Relaxed surfaces of RhAuSn2 (P-3m1)

Miller indices refer to the conventional cell with roughly a = 4.2 Å, c = 5.5 Å. A slab's termination, or an adsorbate's site, needn't be the most stable one. Unless it was free, the lattice is the bulk crystal's, which may come from another functional.

A (10-10) slab (2 Au, 2 Rh and 4 Sn atoms), relaxed in RPBE:
8
Lattice="4.2426 0 0 0 5.5992 0 0 0 20.4637" pbc="T T F"
Sn 0 4.21 7.342
Au 2.121 2.621 8.499
Rh 2.121 5.372 8.508
Sn 0 1.128 9.473
Sn 2.121 4.471 10.991
Rh 0 0.227 11.955
Au 0 2.978 11.965
Sn 2.121 1.389 13.122

A (10-10) slab with CO added as an adsorbate (4 Au, 1 C, 1 O, 4 Rh and 8 Sn atoms), relaxed in RPBE with the first 8 atoms held:
18
Lattice="4.2426 5.5992 0 -4.2426 5.5992 0 0 0 20.4637" pbc="T T F"
Sn 0 4.21 6.092
Sn 0 9.81 6.092
Au -2.121 8.221 7.249
Au 2.121 8.221 7.249
Rh -2.121 5.372 7.258
Rh 2.121 5.372 7.258
Sn 0 1.128 8.223
Sn 0 6.727 8.223
Sn -2.108 4.531 9.744
Sn 2.11 4.531 9.743
Au 0.001 8.551 10.497
Au 0.001 2.963 10.665
Rh 0.002 5.836 10.724
Rh 0.001 0.163 11.03
Sn -2.049 7.158 11.935
Sn 2.052 7.159 11.936
C 0.001 10.704 12.801
O 0.001 10.298 13.893
